Relaxed structures from a DFT study of a free-standing 1.17 nm diameter [100] nanowire of IrAl (Pm-3m); 24 atoms per repeat

They can include metastable forms, forms that only their symmetry keeps from distorting, and reference structures, such as a clean host or a free molecule. Many lattices were held, and may come from another functional.

A wire (12 Al and 12 Ir atoms), relaxed in PBEsol:
24
Lattice="2.994 0 0 0 23 0 0 -11.5 19.9186" pbc="T F F"
Al 1.497 6 4.25
Ir 0 4.475 5.596
Ir 0 7.52 5.61
Al 1.497 2.851 6.808
Al 1.497 9.121 6.858
Al 1.497 5.991 6.992
Ir 0 1.64 8.431
Ir 0 10.265 8.431
Ir 0 4.518 8.481
Ir 0 7.454 8.484
Al 1.497 0.299 9.959
Al 1.497 3.026 9.959
Al 1.497 5.996 9.959
Al 1.497 9.013 9.959
Ir 0 4.518 11.438
Ir 0 7.454 11.435
Ir 0 1.64 11.488
Ir 0 10.265 11.487
Al 1.497 5.991 12.927
Al 1.497 2.851 13.11
Al 1.497 9.121 13.061
Ir 0 4.475 14.323
Ir 0 7.52 14.309
Al 1.497 6 15.669

A wire (12 Al and 12 Ir atoms), relaxed in r2SCAN:
24
Lattice="2.994 0 0 0 23 0 0 -11.5 19.9186" pbc="T F F"
Al 1.497 5.997 4.243
Ir 0 4.471 5.58
Ir 0 7.52 5.59
Al 1.497 2.88 6.826
Al 1.497 9.089 6.869
Al 1.497 5.992 6.979
Ir 0 1.627 8.421
Ir 0 10.272 8.408
Ir 0 4.517 8.482
Ir 0 7.458 8.485
Al 1.497 0.304 9.959
Al 1.497 3.016 9.959
Al 1.497 5.998 9.959
Al 1.497 9.035 9.959
Ir 0 4.517 11.437
Ir 0 7.458 11.433
Ir 0 1.627 11.498
Ir 0 10.272 11.51
Al 1.497 5.992 12.939
Al 1.497 9.089 13.049
Al 1.497 2.88 13.092
Ir 0 4.471 14.338
Ir 0 7.52 14.328
Al 1.497 5.997 15.675
